Relaxed structures: P63/mmc C(0001) on Fm-3m Cu(110)

10 cells of C(0001) on 6 of Cu(110), with [1-100] along [1-1-2]; the film is strained by +2.8% and +0.7% in the plane and +0.3% along its normal. The learned potential PET-MAD placed the film on the substrate, for up to three pairs of terminations. DFT then relaxed up to 6 Å on each side of the interface, with the rest of the substrate held and the rest of the film rigid, and the same atoms of each slab alone.

The interface (C80Cu60), relaxed in r2SCAN+rVV10:
140
Lattice="2.5239 3.5694 0 -10.0957 7.1388 0 0 0 38.4" pbc="T T F"
Cu -1.258 1.783 7.198
Cu -6.306 5.352 7.198
Cu -3.782 5.352 7.198
Cu -1.258 5.352 7.198
Cu -8.83 8.921 7.198
Cu -6.306 8.921 7.198
Cu -5.044 3.568 8.333
Cu -2.52 3.568 8.333
Cu 0.004 3.568 8.333
Cu -10.092 7.137 8.333
Cu -7.568 7.137 8.333
Cu -5.044 7.137 8.333
Cu -1.257 1.785 9.63
Cu -6.305 5.354 9.63
Cu -3.781 5.354 9.63
Cu -1.257 5.354 9.63
Cu -8.829 8.924 9.63
Cu -6.305 8.924 9.63
Cu 0.001 0 10.866
Cu -5.046 3.569 10.866
Cu -2.523 3.569 10.866
Cu 0.001 3.569 10.866
Cu -7.57 7.139 10.866
Cu -5.046 7.139 10.866
Cu -1.262 1.785 12.104
Cu 1.262 1.785 12.104
Cu -6.31 5.354 12.104
Cu -3.786 5.354 12.104
Cu -1.262 5.354 12.104
Cu -6.31 8.924 12.104
Cu -0.001 0 13.368
Cu -5.049 3.57 13.367
Cu -2.524 3.57 13.361
Cu -0.002 3.568 13.368
Cu -7.572 7.141 13.368
Cu -5.05 7.138 13.361
Cu -1.265 1.78 14.601
Cu 1.26 1.786 14.603
Cu -6.314 5.352 14.601
Cu -3.787 5.355 14.603
Cu -1.262 5.356 14.601
Cu -6.311 8.928 14.601
Cu -2.522 3.573 15.845
Cu -5.055 7.135 15.846
Cu -0.002 0.001 15.87
Cu -5.05 3.571 15.868
Cu -0.008 3.565 15.87
Cu -7.571 7.144 15.868
Cu -1.268 1.769 17.126
Cu 1.259 1.788 17.127
Cu -6.322 5.343 17.129
Cu -3.787 5.356 17.133
Cu -1.259 5.366 17.129
Cu -6.31 8.936 17.126
Cu -0.001 0.001 18.322
Cu -5.05 3.576 18.325
Cu -2.511 3.58 18.264
Cu -0.011 3.553 18.318
Cu -5.069 7.123 18.268
Cu -7.571 7.157 18.313
C -0.291 0.715 20.736
C -0.045 3.211 20.745
C -7.526 7.61 20.748
C -7.282 10.105 20.729
C 0.55 1.901 20.767
C -2.32 2.136 20.832
C -1.485 3.33 20.797
C 0.793 4.402 20.766
C -8.364 6.419 20.763
C -6.086 7.49 20.801
C -5.251 8.683 20.836
C -8.122 8.918 20.765
C -4.332 3.566 20.864
C -2.064 4.642 20.873
C -3.493 4.758 20.904
C -6.348 4.996 20.883
C -1.223 5.823 20.882
C -4.076 6.061 20.9
C -5.506 6.177 20.87
C -3.24 7.254 20.867
C 0.508 1.871 24.147
C 1.346 3.059 24.146
C -9.001 7.698 24.146
C -7.317 10.081 24.142
C -0.924 1.989 24.153
C -1.513 3.3 24.166
C -2.945 3.416 24.176
C 0.76 4.371 24.152
C -0.672 4.486 24.162
C -3.53 4.728 24.187
C -4.963 4.843 24.183
C -1.258 5.798 24.183
C -2.69 5.915 24.182
C -5.549 6.154 24.178
C -6.982 6.271 24.166
C -3.278 7.226 24.187
C -4.711 7.342 24.177
C -7.568 7.583 24.152
C -5.297 8.654 24.168
C -6.729 8.77 24.152
C -0.38 0.614 27.542
C 0.46 1.802 27.542
C -2.399 2.042 27.542
C -0.128 3.112 27.542
C -1.559 3.23 27.542
C -4.419 3.469 27.542
C 0.712 4.301 27.542
C -2.147 4.54 27.542
C -3.579 4.658 27.542
C -6.438 4.897 27.542
C -1.307 5.728 27.542
C -4.166 5.968 27.542
C -5.598 6.085 27.542
C -8.457 6.325 27.542
C -3.326 7.156 27.542
C -6.185 7.396 27.542
C -7.617 7.513 27.542
C -5.345 8.584 27.542
C -8.204 8.823 27.542
C -7.364 10.012 27.542
C 0.434 1.758 31.065
C -0.997 1.875 31.065
C 1.274 2.946 31.065
C -1.585 3.185 31.065
C -3.016 3.303 31.065
C 0.687 4.256 31.065
C -0.745 4.373 31.065
C -3.604 4.613 31.065
C -5.035 4.73 31.065
C -1.332 5.684 31.065
C -2.764 5.801 31.065
C -5.623 6.041 31.065
C -7.055 6.158 31.065
C -3.351 7.112 31.065
C -4.783 7.229 31.065
C -7.642 7.469 31.065
C -9.074 7.586 31.065
C -5.371 8.54 31.065
C -6.802 8.657 31.065
C -7.39 9.967 31.065

The strained slab of P63/mmc C(0001) alone (C80), relaxed in r2SCAN+rVV10:
80
Lattice="2.5239 3.5694 0 -10.0957 7.1388 0 0 0 24" pbc="T T F"
C -0.338 0.719 6.917
C 0.501 1.906 6.914
C -2.358 2.146 6.918
C -0.088 3.217 6.914
C -1.52 3.332 6.913
C -4.38 3.571 6.916
C 0.752 4.402 6.917
C -2.109 4.643 6.915
C -3.541 4.759 6.913
C -6.398 5.002 6.918
C -1.267 5.828 6.917
C -4.126 6.071 6.914
C -5.558 6.187 6.912
C -8.419 6.427 6.916
C -3.289 7.258 6.917
C -6.147 7.498 6.914
C -7.579 7.612 6.913
C -5.307 8.684 6.918
C -8.164 8.924 6.916
C -7.328 10.112 6.916
C 0.577 1.963 10.334
C -0.854 2.076 10.331
C 1.415 3.151 10.332
C -1.443 3.386 10.329
C -2.876 3.503 10.331
C 0.827 4.464 10.334
C -0.605 4.574 10.332
C -3.466 4.815 10.331
C -4.9 4.933 10.332
C -1.192 5.886 10.33
C -2.624 6.001 10.333
C -5.484 6.247 10.331
C -6.917 6.364 10.331
C -3.213 7.312 10.333
C -4.645 7.434 10.334
C -7.5 7.677 10.33
C -8.932 7.791 10.329
C -5.23 8.746 10.331
C -6.662 8.863 10.33
C -7.248 10.175 10.335
C -0.273 0.751 13.748
C 0.567 1.939 13.748
C -2.292 2.178 13.748
C -0.02 3.249 13.748
C -1.452 3.366 13.748
C -4.311 3.606 13.748
C 0.82 4.437 13.748
C -2.04 4.677 13.748
C -3.471 4.794 13.748
C -6.33 5.034 13.748
C -1.2 5.865 13.748
C -4.059 6.105 13.748
C -5.49 6.222 13.748
C -8.349 6.462 13.748
C -3.219 7.293 13.748
C -6.078 7.532 13.748
C -7.51 7.65 13.748
C -5.238 8.72 13.748
C -8.097 8.96 13.748
C -7.257 10.148 13.748
C 0.542 1.894 17.272
C -0.89 2.011 17.271
C 1.382 3.082 17.271
C -1.477 3.322 17.272
C -2.909 3.439 17.271
C 0.794 4.393 17.272
C -0.637 4.51 17.271
C -3.496 4.75 17.272
C -4.928 4.867 17.271
C -1.225 5.821 17.272
C -2.656 5.938 17.271
C -5.516 6.178 17.272
C -6.947 6.295 17.271
C -3.244 7.248 17.272
C -4.676 7.366 17.271
C -7.535 7.605 17.272
C -8.966 7.723 17.271
C -5.263 8.676 17.272
C -6.695 8.793 17.271
C -7.282 10.104 17.272
